Relaxed crystal structures

Li3FeHP2O8 (P-1), relaxed in r2SCAN+U:
{"group": "P-1", "cell": {"a": 4.963, "b": 5.016, "c": 6.173, "alpha": 88.82, "beta": 89.61, "gamma": 67.66}, "sites": [["Li", "1a", 0, 0, 0], ["Li", "2i", 0.379, 0.2225, 0.7452], ["Fe", "1b", 0, 0, 0.5], ["H", "1c", 0, 0.5, 0], ["P", "2i", 0.3582, 0.3598, 0.2531], ["O", "2i", 0.216, 0.2953, 0.0433], ["O", "2i", 0.2391, 0.2484, 0.4492], ["O", "2i", 0.2742, 0.6876, 0.2608], ["O", "2i", 0.3123, 0.8094, 0.7637]]}

Li12Fe4TaO3(HPO4)3(PO4)4(OH) (P1), relaxed in r2SCAN+U:
{"group": "P1", "cell": {"a": 8.367, "b": 8.395, "c": 10.183, "alpha": 67.01, "beta": 111.95, "gamma": 84.77}, "sites": [["Li", "1a", 0, 0, 0], ["Li", "1a", 0.4917, 0.5133, 0.0007], ["Li", "1a", 0.4693, 0.8105, 0.6952], ["Li", "1a", 0.9653, 0.3291, 0.2078], ["Li", "1a", 0.5944, 0.1805, 0.7884], ["Li", "1a", 0.0901, 0.6839, 0.3055], ["Li", "1a", 0.0279, 0.0004, 0.5074], ["Li", "1a", 0.5151, 0.5094, 0.5085], ["Li", "1a", 0.4324, 0.8226, 0.2088], ["Li", "1a", 0.9574, 0.3129, 0.705], ["Li", "1a", 0.5532, 0.2029, 0.3489], ["Li", "1a", 0.0822, 0.6809, 0.8073], ["Fe", "1a", 0.7758, 0.7429, 0.0005], ["Fe", "1a", 0.2597, 0.2557, 0.0096], ["Fe", "1a", 0.7691, 0.7428, 0.5154], ["Fe", "1a", 0.2715, 0.2485, 0.5046], ["H", "1a", 0.0477, -0.0095, 0.7614], ["H", "1a", 0.4994, 0.5022, 0.7613], ["H", "1a", 0.0234, 0.0159, 0.2654], ["H", "1a", 0.5438, 0.4972, 0.2586], ["Ta", "1a", 0.7027, 0.0563, 0.1435], ["P", "1a", 0.2087, 0.5474, 0.6447], ["P", "1a", 0.3293, 0.9433, 0.3748], ["P", "1a", 0.8294, 0.4395, 0.8665], ["P", "1a", 0.7278, 0.044, 0.65], ["P", "1a", 0.2187, 0.5577, 0.1509], ["P", "1a", 0.341, 0.9493, 0.8638], ["P", "1a", 0.8337, 0.4516, 0.3679], ["O", "1a", 0.9174, 0.0943, 0.2653], ["O", "1a", 0.3884, 0.5821, 0.7493], ["O", "1a", 0.1632, 0.9061, 0.268], ["O", "1a", 0.66, 0.4019, 0.766], ["O", "1a", 0.684, 0.8871, 0.7587], ["O", "1a", 0.1721, 0.3908, 0.7576], ["O", "1a", 0.3737, 0.106, 0.7453], ["O", "1a", 0.8719, 0.5955, 0.755], ["O", "1a", 0.7532, -0.0011, 0.0037], ["O", "1a", 0.2495, 0.5057, 0.5246], ["O", "1a", 0.2851, 0.9945, 0.4902], ["O", "1a", 0.7958, 0.4855, 0.988], ["O", "1a", 0.4864, 0.77, 0.471], ["O", "1a", 0.9904, 0.2693, 0.9515], ["O", "1a", 0.5161, 0.258, 0.0473], ["O", "1a", 0.0618, 0.7218, 0.5709], ["O", "1a", 0.8926, 0.0845, 0.7539], ["O", "1a", 0.3901, 0.5918, 0.2535], ["O", "1a", 0.1584, 0.9162, 0.7646], ["O", "1a", 0.6537, 0.4158, 0.2663], ["O", "1a", 0.6629, 0.8649, 0.2786], ["O", "1a", 0.1834, 0.3964, 0.2648], ["O", "1a", 0.3744, 0.0972, 0.2644], ["O", "1a", 0.8666, 0.6069, 0.2478], ["O", "1a", 0.7685, -0.0002, 0.5304], ["O", "1a", 0.2499, 0.5152, 0.0267], ["O", "1a", 0.3148, 0.9933, 0.9877], ["O", "1a", 0.7984, 0.4917, 0.4899], ["O", "1a", 0.4859, 0.7747, 0.9338], ["O", "1a", 0.9847, 0.2802, 0.4438], ["O", "1a", 0.5652, 0.2141, 0.5569], ["O", "1a", 0.06, 0.7255, 0.071]]}

Li12BiFe4O3(HPO4)3(PO4)4(OH) (P1), relaxed in r2SCAN+U:
{"group": "P1", "cell": {"a": 8.486, "b": 8.745, "c": 10.298, "alpha": 64.94, "beta": 114.27, "gamma": 86.79}, "sites": [["Li", "1a", 0, 0, 0], ["Li", "1a", 0.4853, 0.5453, -0.0011], ["Li", "1a", 0.4667, 0.8176, 0.6658], ["Li", "1a", 0.9363, 0.3438, 0.1885], ["Li", "1a", 0.6054, 0.1946, 0.7592], ["Li", "1a", 0.0444, 0.7222, 0.2963], ["Li", "1a", -0.0106, 0.0346, 0.4698], ["Li", "1a", 0.4476, 0.5674, 0.4921], ["Li", "1a", 0.4228, 0.8339, 0.1953], ["Li", "1a", 0.9596, 0.317, 0.7069], ["Li", "1a", 0.5573, 0.2069, 0.3112], ["Li", "1a", 0.0478, 0.7272, 0.7706], ["Fe", "1a", 0.7639, 0.7754, -0.0215], ["Fe", "1a", 0.2384, 0.3238, 0.0132], ["Fe", "1a", 0.7584, 0.7639, 0.4868], ["Fe", "1a", 0.2603, 0.2506, 0.4848], ["H", "1a", 0.0431, 0.0096, 0.7366], ["H", "1a", 0.4915, 0.5117, 0.7612], ["H", "1a", -0.0355, 0.0544, 0.2272], ["H", "1a", 0.5404, 0.5076, 0.2719], ["Bi", "1a", 0.6265, 0.1059, 0.0691], ["P", "1a", 0.2005, 0.5585, 0.6475], ["P", "1a", 0.2941, 0.9641, 0.3511], ["P", "1a", 0.8127, 0.4688, 0.846], ["P", "1a", 0.7241, 0.0531, 0.6315], ["P", "1a", 0.1964, 0.5803, 0.1427], ["P", "1a", 0.3339, 0.9629, 0.8403], ["P", "1a", 0.8308, 0.4684, 0.3558], ["O", "1a", 0.8747, 0.1264, 0.2307], ["O", "1a", 0.3874, 0.59, 0.7492], ["O", "1a", 0.1338, 0.9225, 0.2445], ["O", "1a", 0.6456, 0.4204, 0.7518], ["O", "1a", 0.6882, 0.8885, 0.7415], ["O", "1a", 0.1779, 0.3998, 0.7747], ["O", "1a", 0.3677, 0.1238, 0.7267], ["O", "1a", 0.8507, 0.6189, 0.7272], ["O", "1a", 0.7667, -0.0141, -0.025], ["O", "1a", 0.2242, 0.5254, 0.5211], ["O", "1a", 0.2575, 1.012, 0.4667], ["O", "1a", 0.7807, 0.521, 0.9612], ["O", "1a", 0.4594, 0.801, 0.4582], ["O", "1a", 0.9797, 0.3058, 0.9429], ["O", "1a", 0.4761, 0.3102, 0.0802], ["O", "1a", 0.0576, 0.7266, 0.575], ["O", "1a", 0.8923, 0.0925, 0.7372], ["O", "1a", 0.368, 0.6084, 0.2517], ["O", "1a", 0.1466, 0.9405, 0.7336], ["O", "1a", 0.6376, 0.4434, 0.2654], ["O", "1a", 0.6437, 0.8819, 0.2576], ["O", "1a", 0.1645, 0.4107, 0.246], ["O", "1a", 0.3344, 0.1196, 0.237], ["O", "1a", 0.8473, 0.623, 0.2211], ["O", "1a", 0.762, 0.0154, 0.5122], ["O", "1a", 0.2127, 0.5611, 0.0042], ["O", "1a", 0.3123, 0.9896, 0.9686], ["O", "1a", 0.8327, 0.5029, 0.4883], ["O", "1a", 0.4813, 0.7967, 0.9075], ["O", "1a", 0.9691, 0.3005, 0.4172], ["O", "1a", 0.5586, 0.2111, 0.542], ["O", "1a", 0.0373, 0.7401, 0.0604]]}

Li12Fe3Ge(HPO4)4(PO4)4 (P-1), relaxed in r2SCAN+U:
{"group": "P-1", "cell": {"a": 8.307, "b": 8.388, "c": 10.041, "alpha": 111.23, "beta": 112.1, "gamma": 95.81}, "sites": [["Li", "2i", 0.0065, 0.7643, 0.2083], ["Li", "2i", 0.0309, 0.277, 0.3394], ["Li", "2i", 0.2323, 0.748, 0.5121], ["Li", "2i", 0.2586, 0.7546, 0.99], ["Li", "2i", 0.4683, 0.217, 0.1559], ["Li", "2i", 0.4867, 0.7275, 0.29], ["Fe", "1a", 0, 0, 0], ["Fe", "1b", 0, 0, 0.5], ["Fe", "1e", 0.5, 0.5, 0], ["Ge", "1h", 0.5, 0.5, 0.5], ["H", "2i", 0.0183, 0.4982, 0.2413], ["H", "2i", 0.4825, 0.9962, 0.2546], ["P", "2i", 0.1924, 0.4495, 0.6482], ["P", "2i", 0.1942, 0.4302, 0.1256], ["P", "2i", 0.2964, 0.0543, 0.3607], ["P", "2i", 0.3045, 0.051, 0.8519], ["O", "2i", 0.0314, 0.2681, 0.0052], ["O", "2i", 0.0327, 0.2782, 0.5384], ["O", "2i", 0.1257, 0.5677, 0.2359], ["O", "2i", 0.1297, 0.5936, 0.7499], ["O", "2i", 0.1493, 0.1043, 0.249], ["O", "2i", 0.1496, 0.0922, 0.739], ["O", "2i", 0.2157, 0.9476, 0.4266], ["O", "2i", 0.2406, 0.5116, 0.5373], ["O", "2i", 0.2447, 0.9888, 0.9574], ["O", "2i", 0.2681, 0.5328, 0.0529], ["O", "2i", 0.3462, 0.382, 0.2333], ["O", "2i", 0.3534, 0.4123, 0.7591], ["O", "2i", 0.3678, 0.9057, 0.7514], ["O", "2i", 0.3745, 0.9225, 0.2558], ["O", "2i", 0.4565, 0.2146, 0.4902], ["O", "2i", 0.4677, 0.2192, 0.9625]]}

Li12MgFe3(HPO4)4(PO4)4 (P-1), relaxed in r2SCAN+U:
{"group": "P-1", "cell": {"a": 8.261, "b": 8.318, "c": 9.926, "alpha": 111.01, "beta": 111.9, "gamma": 96.26}, "sites": [["Li", "2i", 0.006, 0.7626, 0.6947], ["Li", "2i", 0.0098, 0.7691, 0.2], ["Li", "2i", 0.2438, 0.7508, 0.5096], ["Li", "2i", 0.2596, 0.7501, 0.9908], ["Li", "2i", 0.4889, 0.7282, 0.3001], ["Li", "2i", 0.491, 0.7388, 0.8052], ["Mg", "1a", 0, 0, 0], ["Fe", "1b", 0, 0, 0.5], ["Fe", "1e", 0.5, 0.5, 0], ["Fe", "1h", 0.5, 0.5, 0.5], ["H", "2i", 0.0103, 0.5036, 0.246], ["H", "2i", 0.4879, 0.9922, 0.2518], ["P", "2i", 0.196, 0.4368, 0.1369], ["P", "2i", 0.1971, 0.4469, 0.6427], ["P", "2i", 0.3012, 0.053, 0.8581], ["P", "2i", 0.3023, 0.0575, 0.36], ["O", "2i", 0.0362, 0.2774, 0.5229], ["O", "2i", 0.0383, 0.2665, 0.0185], ["O", "2i", 0.12, 0.5759, 0.2382], ["O", "2i", 0.1298, 0.5873, 0.7457], ["O", "2i", 0.1489, 0.0973, 0.743], ["O", "2i", 0.1505, 0.0954, 0.2416], ["O", "2i", 0.2236, 0.9711, 0.9455], ["O", "2i", 0.2262, 0.9593, 0.4369], ["O", "2i", 0.269, 0.5322, 0.0566], ["O", "2i", 0.2713, 0.5315, 0.5552], ["O", "2i", 0.3513, 0.4012, 0.2555], ["O", "2i", 0.3516, 0.4038, 0.7571], ["O", "2i", 0.3687, 0.9124, 0.7561], ["O", "2i", 0.3799, 0.9189, 0.2583], ["O", "2i", 0.4622, 0.2246, 0.4815], ["O", "2i", 0.4635, 0.2219, 0.9778]]}

Li12Fe4SbO3(HPO4)3(PO4)4(OH) (P1), relaxed in r2SCAN+U:
{"group": "P1", "cell": {"a": 8.406, "b": 8.415, "c": 10.175, "alpha": 66.76, "beta": 112.43, "gamma": 85.07}, "sites": [["Li", "1a", 0, 0, 0], ["Li", "1a", 0.4899, 0.5194, -0.0066], ["Li", "1a", 0.4536, 0.8173, 0.6841], ["Li", "1a", 0.9561, 0.3217, 0.1988], ["Li", "1a", 0.5804, 0.1879, 0.7699], ["Li", "1a", 0.0864, 0.6806, 0.2966], ["Li", "1a", 0.0258, -0.0031, 0.5023], ["Li", "1a", 0.4953, 0.5159, 0.4968], ["Li", "1a", 0.4191, 0.823, 0.1931], ["Li", "1a", 0.9532, 0.316, 0.7008], ["Li", "1a", 0.5539, 0.2054, 0.2991], ["Li", "1a", 0.0756, 0.6896, 0.8006], ["Fe", "1a", 0.7677, 0.7437, -0.0127], ["Fe", "1a", 0.2537, 0.2561, -0.0008], ["Fe", "1a", 0.7619, 0.7423, 0.505], ["Fe", "1a", 0.261, 0.2502, 0.4913], ["H", "1a", 0.0026, 0.0106, 0.7431], ["H", "1a", 0.4939, 0.5068, 0.7508], ["H", "1a", 0.0066, 0.0096, 0.2544], ["H", "1a", 0.5371, 0.503, 0.2526], ["Sb", "1a", 0.6883, 0.0485, 0.1269], ["P", "1a", 0.2035, 0.5482, 0.639], ["P", "1a", 0.3172, 0.9445, 0.3588], ["P", "1a", 0.8199, 0.4418, 0.8546], ["P", "1a", 0.7086, 0.0494, 0.6283], ["P", "1a", 0.2099, 0.5575, 0.1398], ["P", "1a", 0.327, 0.9509, 0.8471], ["P", "1a", 0.8296, 0.4567, 0.356], ["O", "1a", 0.9048, 0.0847, 0.2559], ["O", "1a", 0.3828, 0.5839, 0.7421], ["O", "1a", 0.1535, 0.9037, 0.2527], ["O", "1a", 0.6463, 0.41, 0.7518], ["O", "1a", 0.6726, 0.8902, 0.741], ["O", "1a", 0.1717, 0.3896, 0.7562], ["O", "1a", 0.3633, 0.1094, 0.7307], ["O", "1a", 0.8648, 0.5979, 0.7448], ["O", "1a", 0.7494, 0.0031, -0.0159], ["O", "1a", 0.2416, 0.5056, 0.5186], ["O", "1a", 0.2724, 0.9982, 0.4721], ["O", "1a", 0.7902, 0.4857, 0.9783], ["O", "1a", 0.4766, 0.774, 0.4577], ["O", "1a", 0.9753, 0.2696, 0.9348], ["O", "1a", 0.5211, 0.2589, 0.0594], ["O", "1a", 0.0548, 0.7202, 0.5641], ["O", "1a", 0.8854, 0.0841, 0.7348], ["O", "1a", 0.3779, 0.5928, 0.2465], ["O", "1a", 0.1502, 0.9178, 0.7498], ["O", "1a", 0.6441, 0.4294, 0.2535], ["O", "1a", 0.6509, 0.8545, 0.2682], ["O", "1a", 0.1713, 0.3974, 0.2519], ["O", "1a", 0.3584, 0.0996, 0.2443], ["O", "1a", 0.8633, 0.6129, 0.237], ["O", "1a", 0.7455, 0.0102, 0.5062], ["O", "1a", 0.248, 0.5132, 0.0195], ["O", "1a", 0.3074, 0.9967, 0.9734], ["O", "1a", 0.8051, 0.4903, 0.4844], ["O", "1a", 0.4809, 0.7799, 0.9225], ["O", "1a", 0.9736, 0.2827, 0.4243], ["O", "1a", 0.5572, 0.2215, 0.5505], ["O", "1a", 0.0501, 0.7258, 0.0531]]}

Li12Fe3Sn(HPO4)4(PO4)4 (P-1), relaxed in r2SCAN+U:
{"group": "P-1", "cell": {"a": 8.387, "b": 8.41, "c": 10.078, "alpha": 111.08, "beta": 112.18, "gamma": 95.52}, "sites": [["Li", "2i", 0, 0.7583, 0.2111], ["Li", "2i", 0.0316, 0.2787, 0.3435], ["Li", "2i", 0.2245, 0.7477, 0.513], ["Li", "2i", 0.2585, 0.7552, 0.9903], ["Li", "2i", 0.4654, 0.2083, 0.1465], ["Li", "2i", 0.4898, 0.7301, 0.2853], ["Fe", "1a", 0, 0, 0], ["Fe", "1b", 0, 0, 0.5], ["Fe", "1e", 0.5, 0.5, 0], ["Sn", "1h", 0.5, 0.5, 0.5], ["H", "2i", 0.0238, 0.4923, 0.2383], ["H", "2i", 0.4765, 0.9977, 0.2551], ["P", "2i", 0.1892, 0.452, 0.6513], ["P", "2i", 0.1937, 0.4236, 0.1181], ["P", "2i", 0.2888, 0.0474, 0.3584], ["P", "2i", 0.306, 0.0488, 0.8484], ["O", "2i", 0.0302, 0.2656, 0.998], ["O", "2i", 0.0346, 0.2792, 0.5451], ["O", "2i", 0.1272, 0.5951, 0.7528], ["O", "2i", 0.1303, 0.5597, 0.2334], ["O", "2i", 0.1464, 0.1039, 0.2493], ["O", "2i", 0.1522, 0.0897, 0.7356], ["O", "2i", 0.2051, 0.9341, 0.4165], ["O", "2i", 0.2281, 0.5115, 0.5361], ["O", "2i", 0.248, 0.9894, 0.9555], ["O", "2i", 0.2665, 0.5296, 0.048], ["O", "2i", 0.343, 0.3684, 0.2189], ["O", "2i", 0.3537, 0.4184, 0.7607], ["O", "2i", 0.3689, 0.9031, 0.749], ["O", "2i", 0.3699, 0.9223, 0.2527], ["O", "2i", 0.4448, 0.2029, 0.4935], ["O", "2i", 0.4673, 0.2161, 0.9559]]}

Li12Fe4(HPO4)3(NO3)(PO4)4(OH) (P1), relaxed in r2SCAN+U:
{"group": "P1", "cell": {"a": 8.13, "b": 8.473, "c": 10.011, "alpha": 67.02, "beta": 110.11, "gamma": 83.95}, "sites": [["Li", "1a", 0, 0, 0], ["Li", "1a", 0.4496, 0.5438, -0.0351], ["Li", "1a", 0.41, 0.824, 0.6742], ["Li", "1a", 0.9216, 0.2996, 0.1606], ["Li", "1a", 0.5162, 0.2136, 0.7641], ["Li", "1a", 0.0434, 0.7074, 0.3189], ["Li", "1a", 0.0033, -0.0022, 0.489], ["Li", "1a", 0.473, 0.5132, 0.4735], ["Li", "1a", 0.3714, 0.816, 0.1741], ["Li", "1a", 0.9313, 0.3106, 0.6542], ["Li", "1a", 0.6309, 0.1577, 0.2858], ["Li", "1a", 0.0348, 0.6975, 0.826], ["Fe", "1a", 0.7337, 0.7416, -0.0103], ["Fe", "1a", 0.2198, 0.2554, -0.015], ["Fe", "1a", 0.7383, 0.7515, 0.4976], ["Fe", "1a", 0.2269, 0.2548, 0.4785], ["H", "1a", -0.0411, 0.0108, 0.7347], ["H", "1a", 0.4953, 0.5024, 0.7315], ["H", "1a", -0.0903, 0.0269, 0.2449], ["H", "1a", 0.505, 0.4789, 0.2445], ["N", "1a", 0.6039, 0.0411, 0.0587], ["P", "1a", 0.176, 0.5526, 0.6296], ["P", "1a", 0.2955, 0.9576, 0.3358], ["P", "1a", 0.7849, 0.4561, 0.8501], ["P", "1a", 0.6681, 0.0509, 0.628], ["P", "1a", 0.1775, 0.544, 0.1311], ["P", "1a", 0.2762, 0.9522, 0.8392], ["P", "1a", 0.7904, 0.4639, 0.3508], ["O", "1a", 0.8503, 0.1104, 0.2683], ["O", "1a", 0.3378, 0.5996, 0.73], ["O", "1a", 0.1364, 0.91, 0.2355], ["O", "1a", 0.6102, 0.4274, 0.7362], ["O", "1a", 0.632, 0.8945, 0.7453], ["O", "1a", 0.1299, 0.3994, 0.7423], ["O", "1a", 0.3189, 0.1066, 0.7254], ["O", "1a", 0.8375, 0.607, 0.7449], ["O", "1a", 0.701, 0.0072, -0.0083], ["O", "1a", 0.2346, 0.4983, 0.5186], ["O", "1a", 0.2557, 0.9993, 0.4603], ["O", "1a", 0.725, 0.5032, 0.9629], ["O", "1a", 0.4633, 0.7899, 0.4226], ["O", "1a", 0.9356, 0.2801, 0.944], ["O", "1a", 0.5037, 0.198, -0.0083], ["O", "1a", 0.0081, 0.7188, 0.5224], ["O", "1a", 0.8465, 0.0882, 0.7309], ["O", "1a", 0.3427, 0.5807, 0.2371], ["O", "1a", 0.1122, 0.9083, 0.7378], ["O", "1a", 0.6236, 0.4148, 0.248], ["O", "1a", 0.6052, 0.9237, 0.1799], ["O", "1a", 0.1234, 0.392, 0.2362], ["O", "1a", 0.341, 0.1136, 0.2238], ["O", "1a", 0.8338, 0.6147, 0.2349], ["O", "1a", 0.7138, 0.0026, 0.5108], ["O", "1a", 0.2319, 0.4961, 0.0144], ["O", "1a", 0.2241, 1.0044, 0.9542], ["O", "1a", 0.7273, 0.519, 0.4585], ["O", "1a", 0.4412, 0.7854, 0.9344], ["O", "1a", 0.9499, 0.2963, 0.4583], ["O", "1a", 0.5186, 0.2237, 0.5533], ["O", "1a", 0.0163, 0.7159, 0.0276]]}

Li12Fe4NbO3(HPO4)3(PO4)4(OH) (P1), relaxed in r2SCAN+U:
{"group": "P1", "cell": {"a": 8.362, "b": 8.396, "c": 10.17, "alpha": 67.03, "beta": 111.89, "gamma": 84.75}, "sites": [["Li", "1a", 0, 0, 0], ["Li", "1a", 0.49, 0.5143, -0.001], ["Li", "1a", 0.4673, 0.8105, 0.6913], ["Li", "1a", 0.962, 0.3299, 0.206], ["Li", "1a", 0.5919, 0.1814, 0.7872], ["Li", "1a", 0.0877, 0.6853, 0.3041], ["Li", "1a", 0.0256, 0.0011, 0.5056], ["Li", "1a", 0.5133, 0.5102, 0.5071], ["Li", "1a", 0.4269, 0.8237, 0.2061], ["Li", "1a", 0.9542, 0.3135, 0.7031], ["Li", "1a", 0.5511, 0.2038, 0.3479], ["Li", "1a", 0.0797, 0.6815, 0.8062], ["Fe", "1a", 0.7729, 0.7438, -0.0009], ["Fe", "1a", 0.2565, 0.2562, 0.008], ["Fe", "1a", 0.7664, 0.7439, 0.5137], ["Fe", "1a", 0.2687, 0.2491, 0.5032], ["H", "1a", 0.045, -0.009, 0.7594], ["H", "1a", 0.4965, 0.5029, 0.7597], ["H", "1a", 0.0188, 0.0187, 0.2632], ["H", "1a", 0.5407, 0.4981, 0.2566], ["Nb", "1a", 0.6992, 0.0564, 0.1419], ["P", "1a", 0.2059, 0.5479, 0.6431], ["P", "1a", 0.3268, 0.9445, 0.3727], ["P", "1a", 0.8263, 0.4406, 0.865], ["P", "1a", 0.7253, 0.0446, 0.6487], ["P", "1a", 0.216, 0.5577, 0.1494], ["P", "1a", 0.338, 0.9501, 0.8622], ["P", "1a", 0.8307, 0.4528, 0.3664], ["O", "1a", 0.9152, 0.0954, 0.2645], ["O", "1a", 0.3854, 0.5827, 0.7479], ["O", "1a", 0.1627, 0.9062, 0.2651], ["O", "1a", 0.657, 0.4029, 0.7643], ["O", "1a", 0.6811, 0.8879, 0.7573], ["O", "1a", 0.169, 0.3915, 0.7559], ["O", "1a", 0.3713, 0.1067, 0.7441], ["O", "1a", 0.8693, 0.5964, 0.7537], ["O", "1a", 0.7513, -0.0009, 0.0028], ["O", "1a", 0.2473, 0.5062, 0.5231], ["O", "1a", 0.2813, 0.9958, 0.4877], ["O", "1a", 0.7919, 0.4868, 0.9863], ["O", "1a", 0.4847, 0.7714, 0.4709], ["O", "1a", 0.9873, 0.2704, 0.9503], ["O", "1a", 0.5135, 0.2577, 0.0448], ["O", "1a", 0.0588, 0.7223, 0.5689], ["O", "1a", 0.89, 0.0851, 0.7526], ["O", "1a", 0.3874, 0.592, 0.2521], ["O", "1a", 0.1557, 0.9167, 0.7626], ["O", "1a", 0.651, 0.4168, 0.2645], ["O", "1a", 0.6586, 0.8658, 0.276], ["O", "1a", 0.1803, 0.3966, 0.2631], ["O", "1a", 0.3728, 0.0983, 0.2629], ["O", "1a", 0.8641, 0.608, 0.2466], ["O", "1a", 0.7661, 0.0002, 0.5289], ["O", "1a", 0.248, 0.515, 0.0252], ["O", "1a", 0.3099, 0.9945, 0.9855], ["O", "1a", 0.7943, 0.4931, 0.4882], ["O", "1a", 0.4833, 0.7755, 0.9333], ["O", "1a", 0.982, 0.2815, 0.4431], ["O", "1a", 0.5627, 0.2146, 0.5554], ["O", "1a", 0.0574, 0.7256, 0.069]]}

Li12ZnFe3(HPO4)4(PO4)4 (P-1), relaxed in r2SCAN+U:
{"group": "P-1", "cell": {"a": 8.262, "b": 8.337, "c": 9.916, "alpha": 111.09, "beta": 111.98, "gamma": 96.19}, "sites": [["Li", "2i", 0.0087, 0.7629, 0.6964], ["Li", "2i", 0.0104, 0.7689, 0.2009], ["Li", "2i", 0.244, 0.7503, 0.5088], ["Li", "2i", 0.256, 0.7496, 0.9919], ["Li", "2i", 0.4891, 0.7299, 0.2995], ["Li", "2i", 0.4902, 0.7388, 0.8048], ["Zn", "1a", 0, 0, 0], ["Fe", "1b", 0, 0, 0.5], ["Fe", "1e", 0.5, 0.5, 0], ["Fe", "1h", 0.5, 0.5, 0.5], ["H", "2i", 0.0114, 0.5045, 0.2473], ["H", "2i", 0.4873, 0.9929, 0.2509], ["P", "2i", 0.1965, 0.438, 0.1376], ["P", "2i", 0.1969, 0.4464, 0.6425], ["P", "2i", 0.3019, 0.0536, 0.8582], ["P", "2i", 0.3018, 0.0581, 0.3597], ["O", "2i", 0.0364, 0.2701, 0.0171], ["O", "2i", 0.0357, 0.2773, 0.5223], ["O", "2i", 0.1219, 0.577, 0.2406], ["O", "2i", 0.1296, 0.5864, 0.7459], ["O", "2i", 0.1486, 0.0973, 0.7433], ["O", "2i", 0.1495, 0.0981, 0.2426], ["O", "2i", 0.226, 0.96, 0.4365], ["O", "2i", 0.2262, 0.9701, 0.9458], ["O", "2i", 0.2706, 0.5344, 0.0587], ["O", "2i", 0.2715, 0.5316, 0.5558], ["O", "2i", 0.3506, 0.3996, 0.2548], ["O", "2i", 0.3512, 0.4028, 0.7567], ["O", "2i", 0.3692, 0.9133, 0.7555], ["O", "2i", 0.3781, 0.9198, 0.2569], ["O", "2i", 0.4622, 0.2247, 0.4818], ["O", "2i", 0.4638, 0.2225, 0.9779]]}
